Relaxed point defects in GaSi3C3N (Pm)

Each is one defect in a periodic cell, named by the atoms that it adds and removes. Nearby atoms may have rearranged, and its site needn't be the most stable one. Unless it was free, the lattice is the bulk crystal's, which may come from another functional.

One interstitial Ga atom (C24Ga9N8Si24, charge +3), loosely relaxed in r2SCAN:
65
Lattice="-5.0491 6.1846 -5.3647 -5.0491 -6.1846 -5.3647 -5.0952 6.1846 5.364" pbc="T T T"
C -8.266 -1.546 -8.042
Si -10.144 1.542 -8.001
C -8.257 1.55 -8.026
C -10.81 3.086 -7.243
Si -7.633 -0.009 -7.142
Si -7.608 3.09 -7.117
Ga -10.134 3.072 -5.388
Ga -5.05 3.126 -5.356
Ga -5.049 6.149 -5.356
Ga -5.287 -3.258 -5.262
Ga -10.099 0.005 -5.334
C -8.086 0.006 -5.316
Ga -5.265 0.165 -5.266
C -8.136 3.097 -5.309
C -13.198 6.194 -5.327
C -8.137 6.177 -5.31
Si -12.697 4.638 -4.451
Si -7.61 -1.545 -4.402
Si -7.625 1.569 -4.412
N -10.889 4.638 -4.419
Si -7.585 4.638 -4.447
N -5.81 -4.732 -4.282
N -5.776 -1.546 -4.33
N -10.862 1.542 -4.326
N -5.809 1.634 -4.285
N -5.792 4.638 -4.313
Si -10.287 4.641 -2.825
C -8.285 -1.547 -2.654
Si -10.186 1.529 -2.664
C -8.296 1.526 -2.666
C -3.208 1.541 -2.663
C -8.293 4.64 -2.658
Si -5.107 4.638 -2.663
Si -10.187 7.749 -2.663
C -8.297 7.75 -2.666
Si -5.104 -1.546 -2.65
C -3.208 -1.546 -2.639
Si -5.095 1.549 -2.638
C -5.76 0.005 -1.879
C -10.824 3.116 -1.873
C -10.824 6.163 -1.872
Si -7.631 -0.014 -1.774
Si -2.559 0.002 -1.752
Si -7.54 2.994 -1.823
C -5.718 3.091 -1.838
Si -2.586 3.1 -1.779
C -5.719 6.185 -1.837
Si -7.543 6.28 -1.822
C -10.835 9.274 -1.845
Si -7.631 9.289 -1.773
Ga -9.114 4.626 -0.823
Ga -5.085 0.02 -0.024
C -8.12 3.119 0.041
Ga -5.05 3.086 0.031
C -3.034 3.084 0.049
C -8.128 6.154 0.04
C -8.149 9.267 0.038
Si -7.619 1.526 0.959
Si -2.577 1.519 0.954
N -5.813 1.55 1.038
Si -7.619 7.749 0.958
Si -7.497 4.637 1.063
N -5.743 4.639 1.06
Si -5.117 4.639 2.737
C -5.785 6.188 3.52

One interstitial Ga atom (C24Ga9N8Si24, charge +1), loosely relaxed in r2SCAN:
65
Lattice="-5.0491 6.1846 -5.3647 -5.0491 -6.1846 -5.3647 -5.0952 6.1846 5.364" pbc="T T T"
Si -10.175 1.516 -8.067
C -8.261 1.511 -8.052
C -8.286 -1.558 -7.994
C -10.929 3.024 -7.38
Si -7.444 2.972 -7.211
Si -7.603 -0.021 -7.138
Ga -8.988 4.383 -6.059
Ga -10.112 0.014 -5.374
Ga -10.726 3.089 -5.4
Ga -5.069 3.071 -5.376
C -13.198 6.189 -5.354
C -8.114 -0.006 -5.333
C -7.767 3.066 -5.345
C -8.054 6.151 -5.335
Si -7.591 -1.558 -4.454
N -5.76 -4.66 -4.374
N -5.79 -1.553 -4.375
Si -7.551 1.517 -4.428
Si -12.754 4.67 -4.387
N -10.888 1.521 -4.332
N -5.732 1.518 -4.338
Si -7.399 4.621 -4.326
N -5.651 4.663 -4.307
N -10.993 4.702 -4.236
Si -5.189 -1.553 -2.712
C -3.202 -1.572 -2.672
C -8.297 -1.54 -2.707
Si -5.121 1.549 -2.673
Si -10.177 1.563 -2.69
C -8.295 1.552 -2.694
C -3.226 1.551 -2.67
Si -10.203 4.636 -2.661
C -8.281 4.62 -2.676
Si -10.168 7.687 -2.701
C -8.305 7.675 -2.704
Si -5.088 4.635 -2.618
C -5.805 0.03 -1.92
C -10.83 3.083 -1.868
C -5.766 3.087 -1.865
C -10.828 6.184 -1.855
C -5.764 6.179 -1.862
Si -7.715 9.249 -1.864
C -10.726 9.263 -1.931
Si -7.658 0.004 -1.811
Si -2.495 0.05 -1.823
Si -7.637 3.075 -1.777
Si -2.556 3.088 -1.775
Si -7.634 6.168 -1.776
Ga -10.13 0.016 -0.037
Ga -5.206 0.047 -0.008
Ga -10.145 3.083 -0.009
C -8.145 3.082 0.036
Ga -5.071 3.085 -0.005
C -3.067 3.068 0.033
Ga -10.143 6.17 -0.006
C -8.148 6.159 0.038
C -8.111 9.267 0.019
Si -7.627 1.538 0.921
Si -2.52 1.534 0.93
Si -7.595 4.618 0.912
Si -7.663 7.69 0.948
N -5.824 1.56 1.027
N -5.796 4.641 0.997
Si -5.119 4.644 2.642
C -5.753 6.181 3.461

One interstitial Ga atom (C24Ga9N8Si24, charge +2, atomic moments summing to 0.7 μB), loosely relaxed in r2SCAN:
65
Lattice="-5.0491 6.1846 -5.3647 -5.0491 -6.1846 -5.3647 -5.0952 6.1846 5.364" pbc="T T T"
C -8.27 -1.547 -8.04
Si -10.152 1.555 -8.012
C -8.272 1.559 -8.033
Si -7.642 0.005 -7.152
C -10.813 3.087 -7.223
Si -7.614 3.087 -7.117
Ga -10.129 3.085 -5.368
Ga -5.049 3.109 -5.354
Ga -5.049 6.167 -5.354
Ga -5.273 -3.217 -5.306
Ga -10.104 0.006 -5.345
C -8.099 0.003 -5.321
Ga -5.262 0.124 -5.308
C -8.131 3.095 -5.309
C -13.195 6.189 -5.321
C -8.132 6.18 -5.31
Si -7.62 -1.546 -4.396
Si -7.621 1.559 -4.414
Si -12.686 4.638 -4.44
N -10.882 4.639 -4.381
Si -7.576 4.637 -4.446
N -5.813 -4.704 -4.288
N -5.818 -1.545 -4.288
N -10.849 1.541 -4.336
N -5.812 1.609 -4.29
N -5.781 4.638 -4.327
Si -10.285 4.639 -2.754
Si -10.199 1.526 -2.669
C -8.301 1.519 -2.67
C -3.223 1.532 -2.669
C -8.275 4.638 -2.676
Si -5.107 4.638 -2.673
Si -10.199 7.751 -2.669
C -8.302 7.755 -2.67
C -8.296 -1.547 -2.645
Si -5.121 -1.547 -2.644
C -3.216 -1.547 -2.636
Si -5.103 1.536 -2.648
C -5.764 0.004 -1.858
C -10.865 3.066 -1.897
C -5.714 3.089 -1.853
C -10.864 6.21 -1.897
C -5.716 6.186 -1.851
Si -7.634 -0.014 -1.768
Si -2.565 0.003 -1.753
Si -7.536 2.987 -1.827
Si -2.594 3.086 -1.788
Si -7.538 6.288 -1.826
C -10.839 9.278 -1.844
Si -7.634 9.288 -1.768
Ga -9.02 4.632 -0.801
Ga -5.081 0.007 -0.004
C -8.085 3.092 0.048
Ga -5.056 3.086 0.019
C -3.049 3.088 0.044
C -8.089 6.182 0.049
C -8.146 9.27 0.043
Si -7.608 1.525 0.957
Si -2.573 1.53 0.951
N -5.802 1.551 1.029
Si -7.607 7.751 0.958
Si -7.488 4.638 1.072
N -5.737 4.639 1.065
Si -5.12 4.638 2.745
C -5.79 6.183 3.52

One interstitial Si atom (C24Ga8N8Si25, charge +4), loosely relaxed in r2SCAN:
65
Lattice="-5.0491 6.1846 -5.3647 -5.0491 -6.1846 -5.3647 -5.0952 6.1846 5.364" pbc="T T T"
C -8.289 -1.539 -8.055
C -8.276 1.576 -8.074
Si -10.323 1.433 -8.014
C -10.763 3.092 -7.291
Si -7.607 -0.047 -7.127
Si -7.471 3.091 -6.96
Ga -5.305 -3.094 -5.46
Ga -10.101 0.021 -5.36
Ga -5.061 0.03 -5.375
Ga -10.114 3.092 -5.356
Ga -10.101 6.163 -5.36
Ga -5.06 6.154 -5.376
C -8.116 0.021 -5.336
C -8.116 3.092 -5.274
C -13.199 6.156 -5.345
C -8.115 6.163 -5.337
Si -7.633 -1.535 -4.446
N -10.846 1.547 -4.363
Si -7.575 1.542 -4.401
Si -12.652 4.621 -4.443
N -10.847 4.637 -4.363
Si -7.576 4.642 -4.4
N -5.801 -4.671 -4.344
N -5.8 -1.515 -4.345
N -5.774 1.55 -4.332
N -5.774 4.634 -4.332
Si -3.813 -3.093 -3.513
C -3.226 -1.579 -2.709
C -8.286 -1.539 -2.688
Si -5.273 -1.435 -2.65
Si -10.199 1.535 -2.701
C -8.313 1.544 -2.658
C -3.238 1.538 -2.688
Si -5.131 1.564 -2.67
Si -10.2 4.649 -2.701
C -8.314 4.639 -2.658
Si -5.133 4.619 -2.67
Si -10.172 7.722 -2.667
C -8.287 7.722 -2.685
C -10.863 3.091 -1.939
C -10.849 6.191 -1.883
C -10.783 9.276 -1.852
Si -7.667 0.004 -1.785
Si -2.558 0.045 -1.762
C -5.794 0.051 -1.831
Si -7.667 3.092 -1.812
C -5.798 3.091 -1.84
Si -2.598 3.093 -1.813
C -5.794 6.132 -1.831
Si -7.667 6.178 -1.785
Si -7.663 9.277 -1.816
Ga -5.05 3.091 -0.013
C -3.049 3.09 0.018
C -8.15 6.212 0.02
Ga -10.107 9.276 0.031
C -8.101 9.275 0.009
C -8.171 3.091 0.152
Si -7.488 1.414 0.874
Si -2.584 1.532 0.921
Si -7.488 4.769 0.873
Si -7.603 7.747 0.923
N -5.758 1.54 1.02
N -5.758 4.642 1.02
Si -5.123 4.645 2.697
C -5.799 6.176 3.481

One interstitial Si atom (C24Ga8N8Si25, charge +3, atomic moments summing to 0.6 μB), loosely relaxed in r2SCAN:
65
Lattice="-5.0491 6.1846 -5.3647 -5.0491 -6.1846 -5.3647 -5.0952 6.1846 5.364" pbc="T T T"
C -8.264 1.575 -8.074
C -8.286 -1.536 -8.047
Si -10.311 1.505 -8.025
C -10.836 3.091 -7.205
Si -7.604 -0.036 -7.132
Si -7.488 3.091 -6.975
Ga -5.312 -3.093 -5.413
Ga -10.103 0.043 -5.379
Ga -5.064 0.022 -5.366
Ga -10.103 6.14 -5.38
Ga -5.064 6.161 -5.366
C -8.125 0.027 -5.342
Ga -10.135 3.092 -5.345
C -8.125 3.091 -5.278
Ga -5.031 3.092 -5.328
C -13.196 6.15 -5.348
C -8.125 6.155 -5.342
N -5.837 -4.693 -4.352
Si -7.642 -1.527 -4.442
N -5.837 -1.493 -4.352
Si -7.583 1.542 -4.402
Si -12.659 4.618 -4.431
Si -7.583 4.641 -4.402
N -10.854 1.544 -4.343
N -5.782 1.55 -4.334
N -10.854 4.639 -4.343
N -5.782 4.633 -4.334
Si -3.739 -3.092 -3.599
C -3.214 -1.577 -2.709
C -8.297 -1.546 -2.68
Si -5.262 -1.506 -2.66
Si -10.199 1.538 -2.685
C -8.31 1.543 -2.658
Si -5.132 1.549 -2.673
C -3.237 1.534 -2.683
Si -10.199 4.645 -2.685
C -8.309 4.64 -2.658
Si -5.131 4.634 -2.672
Si -10.172 7.719 -2.663
C -8.297 7.728 -2.68
C -5.787 0.023 -1.853
C -10.859 3.092 -1.913
C -5.779 3.091 -1.86
C -10.844 6.189 -1.874
C -5.786 6.159 -1.853
C -10.792 9.276 -1.855
Si -7.657 -0.005 -1.793
Si -2.554 0.034 -1.767
Si -7.646 3.091 -1.814
Si -2.594 3.091 -1.807
Si -7.657 6.187 -1.793
Si -7.671 9.276 -1.776
Ga -5.051 3.091 -0.023
C -3.056 3.091 0.022
C -8.147 6.217 0.017
C -8.14 9.276 0.037
C -8.088 3.091 0.087
Si -7.462 1.406 0.853
Si -2.593 1.525 0.923
Si -7.462 4.777 0.853
Si -7.609 7.749 0.934
N -5.739 1.528 1.016
N -5.739 4.654 1.016
Si -5.123 4.649 2.702
C -5.794 6.178 3.492

N in place of one Ga atom (C24Ga7N9Si24, charge +2), loosely relaxed in r2SCAN:
64
Lattice="-5.0491 6.1846 -5.3647 -5.0491 -6.1846 -5.3647 -5.0952 6.1846 5.364" pbc="T T T"
C -8.301 -1.53 -8.05
Si -10.209 1.536 -8.067
C -8.301 1.53 -8.05
C -10.813 3.089 -7.212
Si -7.628 0 -7.143
Si -7.63 3.088 -7.142
Ga -5.055 0.001 -5.357
Ga -10.135 3.097 -5.367
Ga -10.146 6.185 -5.36
Ga -5.087 -3.119 -5.341
C -8.12 0.001 -5.329
C -8.141 3.094 -5.339
Ga -5.088 3.121 -5.34
C -8.119 6.184 -5.307
Si -7.576 -1.556 -4.47
Si -7.575 1.558 -4.47
Si -12.71 4.547 -4.392
Si -7.56 4.627 -4.418
N -5.828 -4.54 -4.299
N -5.778 -1.533 -4.335
N -10.864 1.511 -4.293
N -5.778 1.534 -4.334
N -5.83 4.539 -4.297
N -10.926 4.669 -4.347
C -8.283 -1.572 -2.701
Si -5.125 -1.56 -2.673
C -3.198 -1.534 -2.657
C -3.199 1.535 -2.657
C -8.283 1.574 -2.702
Si -5.126 1.562 -2.672
Si -10.136 1.659 -2.704
C -8.32 4.637 -2.679
Si -5.161 4.648 -2.702
Si -10.207 4.663 -2.668
Si -10.208 7.707 -2.668
C -8.32 7.732 -2.679
Si -7.608 0.001 -1.954
C -5.783 0 -1.871
C -10.853 3.106 -1.863
C -10.856 6.185 -1.852
C -5.782 6.185 -1.867
C -10.851 9.263 -1.863
Si -7.627 3.119 -1.78
C -5.764 3.095 -1.845
Si -2.581 3.096 -1.776
Si -7.651 6.185 -1.792
Si -7.627 9.25 -1.781
Si -2.618 0.001 -1.709
N -9.77 0.004 -0.538
C -8.506 0.003 -0.155
C -8.164 3.114 0.025
Ga -5.086 3.089 -0.001
C -3.091 3.091 0.027
C -8.148 6.185 0.028
Ga -5.072 6.185 -0.017
C -8.164 9.257 0.025
Si -2.511 1.557 0.946
Si -7.621 4.662 0.947
Si -7.622 7.708 0.947
N -5.876 1.515 1.018
Si -7.662 1.637 0.972
N -5.813 4.675 1.072
Si -5.086 4.528 2.662
C -5.537 6.184 3.769

N in place of one Ga atom (C24Ga7N9Si24, charge -2), loosely relaxed in r2SCAN:
64
Lattice="-5.0491 6.1846 -5.3647 -5.0491 -6.1846 -5.3647 -5.0952 6.1846 5.364" pbc="T T T"
C -8.311 -1.549 -8.051
C -8.308 1.538 -8.054
Si -10.226 1.557 -8.011
Si -7.652 -0.011 -7.158
C -10.808 3.115 -7.155
Si -7.63 3.088 -7.155
Ga -5.065 -0.049 -5.354
Ga -5.086 3.135 -5.353
C -8.12 -0.009 -5.336
Ga -10.145 3.122 -5.324
C -8.13 3.098 -5.343
C -8.121 6.188 -5.288
Si -7.566 1.554 -4.464
Si -12.797 4.665 -4.477
Si -7.552 -1.575 -4.449
N -5.763 1.527 -4.351
Si -7.549 4.636 -4.418
N -5.772 -1.556 -4.339
N -10.856 1.541 -4.339
N -5.834 4.521 -4.277
N -10.946 4.69 -4.344
N -5.955 -4.417 -4.127
C -8.268 -1.572 -2.698
Si -5.12 -1.558 -2.688
C -3.191 -1.529 -2.656
Si -10.133 1.526 -2.673
Si -5.109 1.537 -2.678
C -3.191 1.515 -2.659
C -8.253 1.561 -2.737
Si -10.239 4.633 -2.671
C -8.333 4.634 -2.675
Si -5.164 4.637 -2.701
Si -10.232 7.705 -2.655
C -8.354 7.723 -2.646
Si -7.61 0.01 -1.862
C -5.746 -0.005 -1.884
C -10.857 3.068 -1.901
C -10.874 6.167 -1.854
C -10.851 9.257 -1.87
Si -7.637 3.089 -1.793
C -5.764 3.077 -1.844
Si -2.582 3.083 -1.791
Si -7.668 6.178 -1.778
C -5.793 6.171 -1.845
Si -7.638 9.265 -1.772
Si -2.473 -0.006 -1.693
N -9.745 0.516 -0.61
C -8.362 0.065 -0.163
Ga -10.121 2.721 -0.083
Ga -5.071 -0.007 -0.011
C -8.147 3.096 0.026
Ga -5.104 3.084 0.014
C -3.11 3.089 0.02
C -8.149 6.177 0.042
Ga -5.083 6.178 0.008
C -8.17 9.259 0.037
Si -7.669 1.54 0.898
Si -7.63 4.634 0.945
Si -7.614 7.723 0.941
N -5.853 1.507 1.028
Si -2.557 1.567 0.978
N -5.815 4.648 1.062
Si -5.103 4.613 2.714
C -5.569 6.176 3.621

N in place of one Ga atom (C24Ga7N9Si24, charge -4), loosely relaxed in r2SCAN:
64
Lattice="-5.0491 6.1846 -5.3647 -5.0491 -6.1846 -5.3647 -5.0952 6.1846 5.364" pbc="T T T"
C -8.267 -1.558 -8.013
Si -10.177 1.55 -8.039
C -8.266 1.557 -8.011
C -10.785 3.104 -7.186
Si -7.612 -0.001 -7.148
Si -7.599 3.131 -7.148
Ga -5.052 -3.241 -5.359
Ga -10.096 3.119 -5.355
Ga -5.053 3.243 -5.359
Ga -10.111 0.001 -5.339
C -8.088 0 -5.318
C -8.097 3.112 -5.345
C -12.967 6.185 -5.277
Ga -10.362 6.185 -5.337
C -8.384 6.186 -5.194
Si -7.527 -1.58 -4.456
Si -7.527 1.581 -4.456
N -5.737 -1.561 -4.384
N -10.848 1.566 -4.367
N -5.737 1.562 -4.384
Si -12.675 4.661 -4.413
Si -7.558 4.684 -4.436
N -10.857 4.568 -4.275
N -5.845 -4.529 -4.218
N -5.845 4.53 -4.215
C -8.196 -1.627 -2.741
Si -5.152 -1.537 -2.685
C -3.254 -1.537 -2.679
Si -5.149 1.538 -2.684
C -3.25 1.54 -2.68
Si -10.064 1.573 -2.736
C -8.196 1.627 -2.74
Si -10.171 4.621 -2.65
Si -5.129 4.636 -2.673
C -8.283 4.641 -2.636
C -8.284 7.729 -2.637
Si -10.171 7.75 -2.649
C -5.831 0.001 -1.925
C -10.814 3.055 -1.872
C -10.828 6.185 -1.864
C -10.815 9.316 -1.872
Si -7.596 3.103 -1.769
C -5.736 3.08 -1.822
Si -2.549 3.056 -1.783
Si -7.622 6.185 -1.77
C -5.748 6.186 -1.834
Si -7.596 9.266 -1.77
Si -7.877 0 -1.748
Si -2.758 0.001 -1.607
N -1.212 -0.012 -1.084
C -8.137 3.082 0.048
Ga -5.048 3.067 0.009
C -3.05 3.075 0.019
Ga -10.124 6.185 0
C -8.119 6.184 0.047
C -8.137 9.287 0.046
Si -2.51 1.504 0.929
Si -7.626 1.524 0.952
Si -7.614 4.633 0.956
N -5.8 4.621 1
Si -7.612 7.736 0.952
N -5.808 1.617 1.09
Si -5.015 4.615 2.629
C -5.19 6.187 3.448

N in place of one Ga atom (C24Ga7N9Si24, charge +3, atomic moments summing to 0.7 μB), loosely relaxed in r2SCAN:
64
Lattice="-5.0491 6.1846 -5.3647 -5.0491 -6.1846 -5.3647 -5.0952 6.1846 5.364" pbc="T T T"
C -8.304 -1.533 -8.047
Si -10.198 1.525 -8.049
C -8.305 1.534 -8.047
C -10.821 3.095 -7.218
Si -7.629 0 -7.145
Si -7.63 3.092 -7.142
Ga -5.076 -3.114 -5.356
Ga -10.12 0 -5.374
Ga -5.054 0.001 -5.366
Ga -10.139 3.096 -5.363
Ga -5.076 3.116 -5.355
Ga -10.145 6.185 -5.362
C -8.121 0.001 -5.335
C -8.139 3.092 -5.337
C -8.115 6.184 -5.3
Si -7.574 -1.552 -4.468
Si -7.573 1.554 -4.469
Si -12.709 4.543 -4.389
Si -7.578 4.626 -4.403
N -10.926 4.669 -4.352
N -5.835 -4.533 -4.279
N -5.774 -1.541 -4.339
N -10.86 1.514 -4.298
N -5.773 1.543 -4.338
N -5.834 4.535 -4.279
C -8.284 -1.573 -2.705
Si -5.117 -1.558 -2.679
C -3.197 -1.531 -2.658
C -3.197 1.532 -2.657
C -8.283 1.574 -2.705
Si -5.117 1.56 -2.679
Si -10.133 1.676 -2.715
C -8.328 4.641 -2.675
Si -10.215 4.666 -2.671
Si -5.149 4.66 -2.684
Si -10.216 7.704 -2.672
C -8.329 7.729 -2.675
Si -7.598 0.001 -1.975
C -5.78 0.001 -1.87
C -10.857 3.109 -1.861
C -5.771 3.091 -1.852
C -10.863 6.185 -1.852
C -5.794 6.185 -1.852
C -10.857 9.259 -1.861
Si -7.637 3.118 -1.781
Si -2.581 3.092 -1.777
Si -7.663 6.185 -1.78
Si -7.637 9.251 -1.781
Si -2.628 0 -1.706
N -9.728 0.001 -0.592
C -8.509 0.002 -0.148
C -8.161 3.115 0.024
Ga -5.09 3.088 0.003
C -3.089 3.093 0.028
C -8.152 6.185 0.034
C -8.16 9.256 0.024
Si -7.617 4.663 0.949
Si -7.617 7.707 0.949
N -5.877 1.516 1.012
Si -7.661 1.641 0.975
Si -2.531 1.559 0.961
N -5.81 4.671 1.066
Si -5.084 4.51 2.651
C -5.52 6.184 3.78

N in place of one Ga atom (C24Ga7N9Si24, charge +1, atomic moments summing to 0.7 μB), loosely relaxed in r2SCAN:
64
Lattice="-5.0491 6.1846 -5.3647 -5.0491 -6.1846 -5.3647 -5.0952 6.1846 5.364" pbc="T T T"
C -8.303 -1.535 -8.051
Si -10.207 1.538 -8.062
C -8.304 1.536 -8.05
Si -7.633 0 -7.151
C -10.813 3.092 -7.215
Si -7.63 3.093 -7.149
Ga -5.081 -3.112 -5.351
Ga -5.055 0.001 -5.362
Ga -10.141 3.098 -5.358
Ga -5.08 3.114 -5.351
C -8.12 0 -5.337
C -8.137 3.093 -5.343
C -8.124 6.185 -5.289
Si -7.575 -1.555 -4.463
Si -7.575 1.555 -4.463
Si -12.738 4.591 -4.417
Si -7.564 4.628 -4.421
N -10.934 4.674 -4.353
N -5.825 -4.531 -4.297
N -5.772 -1.532 -4.335
N -10.856 1.514 -4.297
N -5.772 1.533 -4.335
N -5.825 4.532 -4.297
C -8.273 -1.574 -2.712
Si -5.12 -1.546 -2.667
C -3.192 -1.523 -2.654
Si -5.12 1.547 -2.666
C -3.193 1.523 -2.654
Si -10.13 1.619 -2.687
C -8.273 1.575 -2.712
C -8.324 4.64 -2.681
Si -5.159 4.647 -2.698
Si -10.217 4.658 -2.678
Si -10.217 7.712 -2.678
C -8.324 7.73 -2.681
Si -7.626 0 -1.914
C -5.781 0 -1.859
C -10.85 3.099 -1.869
C -10.86 6.185 -1.857
C -5.787 6.185 -1.869
C -10.85 9.27 -1.869
Si -7.633 3.114 -1.788
C -5.764 3.093 -1.849
Si -2.581 3.092 -1.784
Si -7.657 6.185 -1.788
Si -7.633 9.256 -1.788
Si -2.541 0 -1.685
N -9.839 0.002 -0.45
C -8.486 0.001 -0.187
Ga -5.078 0.001 0
C -8.16 3.111 0.023
Ga -5.092 3.088 0.007
C -3.088 3.092 0.022
C -8.147 6.185 0.032
Ga -5.076 6.185 -0.018
C -8.159 9.26 0.024
Si -7.689 1.594 0.947
Si -2.514 1.557 0.944
N -5.885 1.512 1.011
Si -7.616 4.656 0.951
Si -7.616 7.714 0.951
N -5.806 4.671 1.068
Si -5.081 4.567 2.678
C -5.545 6.184 3.745

N in place of one Ga atom (C24Ga7N9Si24, charge -1, atomic moments summing to 0.7 μB), loosely relaxed in r2SCAN:
64
Lattice="-5.0491 6.1846 -5.3647 -5.0491 -6.1846 -5.3647 -5.0952 6.1846 5.364" pbc="T T T"
C -8.311 -1.546 -8.057
Si -10.217 1.542 -8.036
C -8.305 1.538 -8.05
Si -7.648 -0.009 -7.16
C -10.81 3.102 -7.181
Si -7.629 3.084 -7.148
Ga -5.067 -3.243 -5.375
Ga -5.06 -0.025 -5.359
Ga -10.124 6.178 -5.365
C -8.118 -0.01 -5.335
Ga -10.146 3.112 -5.338
C -8.135 3.095 -5.34
Ga -5.089 3.124 -5.347
C -8.122 6.185 -5.294
Si -7.568 -1.572 -4.453
Si -7.577 1.554 -4.46
Si -12.791 4.631 -4.474
Si -7.551 4.632 -4.418
N -10.947 4.681 -4.351
N -5.768 -1.557 -4.338
N -10.859 1.531 -4.324
N -5.772 1.524 -4.338
N -5.831 4.528 -4.285
N -5.889 -4.5 -4.21
C -8.269 -1.577 -2.7
Si -5.114 -1.559 -2.671
C -3.184 -1.526 -2.651
Si -5.116 1.541 -2.668
C -3.194 1.52 -2.657
Si -10.15 1.564 -2.672
C -8.266 1.561 -2.724
Si -10.235 4.639 -2.677
C -8.332 4.633 -2.677
Si -5.167 4.637 -2.702
Si -10.229 7.704 -2.665
C -8.342 7.722 -2.663
Si -7.614 -0.003 -1.882
C -5.759 -0.007 -1.87
C -10.853 3.084 -1.879
C -10.869 6.169 -1.857
C -10.851 9.247 -1.865
Si -7.642 3.096 -1.787
C -5.766 3.08 -1.839
Si -2.582 3.091 -1.791
Si -7.665 6.176 -1.783
C -5.792 6.174 -1.849
Si -7.638 9.255 -1.778
Si -2.494 0.007 -1.691
N -9.719 0.468 -0.636
C -8.383 0.042 -0.144
C -8.156 3.108 0.031
Ga -5.099 3.082 0.018
C -3.098 3.085 0.023
C -8.146 6.176 0.04
Ga -5.08 6.177 0.002
C -8.171 9.245 0.029
Si -7.686 1.554 0.908
Si -7.62 4.642 0.947
Si -7.618 7.716 0.942
N -5.865 1.509 1.023
Si -2.533 1.553 0.965
N -5.808 4.655 1.073
Si -5.101 4.582 2.718
C -5.557 6.163 3.644

N in place of one Ga atom (C24Ga7N9Si24, charge -3, atomic moments summing to 0.6 μB), loosely relaxed in r2SCAN:
64
Lattice="-5.0491 6.1846 -5.3647 -5.0491 -6.1846 -5.3647 -5.0952 6.1846 5.364" pbc="T T T"
C -8.269 -1.551 -8.025
Si -10.18 1.543 -8.048
C -8.269 1.552 -8.024
C -10.787 3.098 -7.188
Si -7.616 0 -7.148
Si -7.6 3.122 -7.145
Ga -10.11 0.001 -5.352
Ga -10.101 3.117 -5.353
Ga -5.052 -3.228 -5.348
C -8.091 0 -5.318
C -8.103 3.106 -5.338
Ga -5.053 3.229 -5.348
C -13.009 6.185 -5.333
Ga -10.328 6.185 -5.313
C -8.371 6.185 -5.184
Si -7.532 -1.573 -4.453
Si -7.532 1.575 -4.453
N -5.743 -1.556 -4.374
N -5.742 1.558 -4.375
Si -12.686 4.663 -4.431
Si -7.567 4.673 -4.423
N -10.834 1.557 -4.347
N -10.866 4.582 -4.279
N -5.848 -4.543 -4.233
N -5.847 4.546 -4.233
C -8.189 -1.601 -2.718
Si -5.137 -1.558 -2.691
C -3.252 -1.543 -2.671
C -3.251 1.543 -2.67
Si -10.057 1.608 -2.723
C -8.19 1.601 -2.718
Si -5.136 1.559 -2.691
Si -5.131 4.643 -2.683
Si -10.176 4.63 -2.647
C -8.287 4.637 -2.635
Si -10.176 7.741 -2.647
C -8.287 7.733 -2.635
C -5.765 0 -1.917
C -10.814 3.068 -1.862
C -10.831 6.185 -1.857
C -10.814 9.302 -1.862
Si -7.679 0 -1.77
Si -7.598 3.108 -1.761
C -5.738 3.087 -1.824
Si -2.552 3.064 -1.78
Si -7.625 6.185 -1.766
C -5.754 6.185 -1.838
Si -7.597 9.261 -1.76
Si -2.818 0 -1.606
N -1.255 -0.009 -1.153
Ga -5.052 3.069 0.01
C -3.054 3.079 0.026
Ga -10.121 6.185 0.004
C -8.135 3.09 0.052
C -8.114 6.185 0.054
C -8.135 9.279 0.052
Si -7.637 1.522 0.934
Si -2.519 1.514 0.943
Si -7.605 4.638 0.963
N -5.784 4.628 1.018
Si -7.605 7.732 0.963
N -5.817 1.604 1.085
Si -5.007 4.578 2.642
C -5.311 6.185 3.391

N in place of one Si atom (C24Ga8N9Si23, charge +1), loosely relaxed in r2SCAN:
64
Lattice="-5.0491 6.1846 -5.3647 -5.0491 -6.1846 -5.3647 -5.0952 6.1846 5.364" pbc="T T T"
Si -10.173 1.497 -8.009
C -8.203 -1.378 -7.94
C -8.202 1.367 -7.939
N -7.617 -0.008 -7.153
C -10.806 3.072 -7.241
Si -7.594 3.065 -7.113
C -8.054 -0.008 -5.569
Ga -5.048 -3.118 -5.358
Ga -10.109 -0.007 -5.401
Ga -5.104 -0.007 -5.374
Ga -10.128 3.086 -5.367
Ga -5.048 3.105 -5.357
C -13.191 6.179 -5.361
C -8.118 3.104 -5.324
C -8.109 6.179 -5.327
Si -7.564 -1.564 -4.501
Si -7.565 1.55 -4.502
N -5.774 -1.564 -4.351
N -10.849 1.527 -4.359
N -5.775 1.55 -4.352
Si -7.596 4.644 -4.412
Si -12.641 4.684 -4.426
N -5.771 -4.656 -4.318
N -10.848 4.639 -4.349
N -5.772 4.644 -4.318
Si -5.12 -1.562 -2.682
C -3.223 -1.587 -2.682
C -8.293 -1.53 -2.736
Si -10.193 1.528 -2.694
C -8.292 1.515 -2.737
Si -5.121 1.549 -2.683
C -3.224 1.575 -2.682
Si -10.262 4.623 -2.67
C -8.345 4.646 -2.651
Si -10.261 7.732 -2.67
Si -5.126 4.676 -2.645
C -8.344 7.71 -2.65
C -5.755 -0.006 -1.881
C -10.832 3.067 -1.864
C -5.759 3.099 -1.877
C -11.072 6.177 -1.856
C -5.81 6.178 -1.853
C -10.83 9.289 -1.864
Si -7.63 -0.007 -1.815
Si -2.562 -0.006 -1.781
Si -7.651 3.075 -1.793
Si -7.674 6.178 -1.764
Si -7.649 9.281 -1.792
Si -2.546 3.108 -1.748
Ga -5.062 -0.007 -0.014
Ga -0.009 -0.006 -0.006
Ga -5.08 3.085 -0.004
C -3.07 3.067 0.041
C -8.182 6.177 0.037
C -8.139 3.05 0.06
C -8.139 9.306 0.061
Si -7.592 1.489 0.939
Si -7.618 4.625 0.929
Si -7.618 7.731 0.928
N -5.799 1.533 1.016
Si -2.546 1.529 0.954
N -5.8 4.643 1.005
Si -5.144 4.643 2.671
C -5.787 6.178 3.488
